Relaxed structures from a DFT study of As on N's site next to O on N's site in GaN (P63mc)

They can include metastable forms, forms that only their symmetry keeps from distorting, and reference structures, such as a clean host or a free molecule. Many lattices were held, and may come from another functional. Learned potentials proposed many of the starting structures, and made any amorphous part.

A supercell with the defect (1 As, 78 Ga, 76 N and 1 O atoms, charge +1), relaxed in r2SCAN:
156
Lattice="11.1438 -2.7574 5.1846 -1.592 -8.2721 10.3692 6.3679 -5.5148 -10.3692" pbc="T T T"
N 7.957 -6.435 -8.407
Ga 6.351 -7.358 -7.801
N 6.353 -7.354 -5.856
N 4.753 -4.608 -5.855
N 9.573 -7.367 -5.848
N 12.731 -7.344 -5.801
Ga 7.962 -6.484 -5.27
Ga 6.377 -9.177 -5.186
Ga 4.774 -6.435 -5.191
Ga 11.138 -6.438 -5.183
N 7.965 -6.495 -3.338
N 6.315 -3.642 -3.338
N 6.371 -9.195 -3.236
N 9.556 -9.2 -3.229
N 12.732 -9.191 -3.236
N 15.906 -9.199 -3.249
N 4.785 -6.428 -3.235
N 11.12 -6.42 -3.225
N 3.175 -3.672 -3.24
Ga 7.893 -4.634 -2.929
Ga 4.777 -10.104 -2.591
Ga 7.96 -10.112 -2.589
Ga 11.149 -10.118 -2.594
Ga 14.322 -10.114 -2.594
Ga 6.366 -7.363 -2.6
Ga 9.54 -7.368 -2.588
Ga 12.73 -7.36 -2.591
Ga 15.899 -7.365 -2.616
Ga 4.761 -4.59 -2.6
As 7.989 -4.578 -0.682
N 6.36 -12.867 -0.629
N 4.753 -10.137 -0.641
N 7.957 -10.117 -0.634
N 11.172 -10.141 -0.644
N 14.329 -10.111 -0.642
N 3.184 -7.35 -0.642
N 6.328 -7.428 -0.646
N 9.593 -7.438 -0.639
N 12.73 -7.353 -0.64
N 4.686 -4.588 -0.646
N 11.248 -4.584 -0.637
N 3.17 -1.832 -0.633
Ga 4.764 -11.96 0.009
Ga 11.159 -11.966 -0.003
Ga 7.947 -11.944 0.005
Ga 14.33 -11.946 -0.001
Ga 9.586 -9.256 0.002
Ga 6.339 -9.244 -0.002
Ga 12.742 -9.193 -0.002
Ga 4.777 -6.431 0.002
Ga 11.139 -6.44 0.01
Ga 14.322 -6.435 -0.008
Ga 3.116 -3.674 0
Ga 1.584 -0.915 0.01
Ga 7.96 -6.707 0.094
Ga 6.131 -3.541 0.096
N 3.18 -9.184 1.942
N 6.364 -9.197 1.949
N 12.74 -9.192 1.95
N 9.549 -14.699 1.951
N 4.767 -11.952 1.963
N 11.151 -11.954 1.95
N 7.957 -11.946 1.967
N 14.331 -11.946 1.952
N 9.564 -9.203 1.956
N 7.957 -6.486 2.018
N 1.594 -6.43 1.95
N 4.778 -6.432 1.956
N 11.137 -6.43 1.957
N 3.172 -3.681 1.95
N 6.323 -3.652 2.019
N 9.601 -3.65 2.032
Ga 6.36 -12.87 2.58
Ga 9.562 -12.867 2.575
Ga 12.743 -12.867 2.59
Ga 4.769 -10.104 2.575
Ga 7.961 -10.096 2.575
Ga 11.156 -10.118 2.592
Ga 14.332 -10.107 2.59
Ga 6.345 -7.369 2.624
Ga 9.568 -7.37 2.622
Ga 12.732 -7.356 2.586
Ga 3.183 -7.35 2.59
Ga 1.586 -4.595 2.599
Ga 4.75 -4.604 2.624
Ga 7.958 -4.597 2.557
Ga 11.174 -4.604 2.631
Ga 3.19 -1.845 2.576
Ga 6.362 -1.815 2.625
N 9.566 -12.873 4.541
N 12.735 -12.867 4.543
N 1.635 -10.112 4.538
N 4.785 -10.089 4.519
N 7.966 -10.094 4.54
N 11.146 -10.114 4.545
N 12.698 -7.36 4.536
N 3.188 -7.348 4.543
N 1.596 -4.587 4.547
N 7.952 -4.601 4.523
N 14.315 -15.623 4.571
N 6.368 -12.866 4.563
N 6.359 -7.363 4.568
N 9.547 -7.359 4.564
N 4.771 -4.605 4.566
N 11.145 -4.602 4.571
Ga 7.985 -11.934 5.038
Ga 4.726 -11.925 5.099
Ga 12.728 -14.698 5.194
Ga 11.156 -11.945 5.179
Ga 14.324 -11.945 5.176
Ga 3.203 -9.18 5.186
Ga 6.367 -9.195 5.186
Ga 9.565 -9.19 5.185
Ga 12.738 -9.192 5.182
Ga 1.61 -6.421 5.19
Ga 4.774 -6.439 5.199
Ga 7.952 -6.432 5.179
Ga 11.131 -6.441 5.193
Ga 3.187 -3.681 5.191
Ga 6.369 -3.681 5.177
Ga 9.537 -3.686 5.171
O 8.015 -11.918 7.034
N 12.719 -14.699 7.14
N 11.143 -11.939 7.133
N 3.186 -9.185 7.136
N 6.374 -9.221 7.144
N 9.56 -9.2 7.137
N 1.594 -6.432 7.14
N 4.779 -6.446 7.146
N 7.955 -6.441 7.135
N 11.141 -6.441 7.137
Ga 9.624 -12.896 7.805
Ga 12.75 -12.865 7.776
Ga 1.601 -10.11 7.782
Ga 4.763 -10.113 7.781
Ga 11.16 -10.102 7.786
Ga 7.975 -10.039 7.807
Ga 6.368 -7.357 7.782
Ga 0.006 -7.348 7.786
Ga 3.181 -7.348 7.782
Ga 9.552 -7.342 7.775
N 11.166 -10.098 9.736
N 4.728 -10.035 9.73
N 8.025 -10.036 9.734
N 6.38 -7.368 9.732
N 3.171 -7.322 9.732
N 9.567 -7.32 9.723
Ga 11.229 -11.933 10.384
Ga 6.368 -9.2 10.383
Ga 3.146 -9.14 10.37
Ga 9.606 -9.129 10.383
Ga 8.22 -11.804 10.49
N 11.157 -11.944 12.331
N 6.372 -9.198 12.332
N 9.561 -9.184 12.329
Ga 7.969 -10.083 13.002
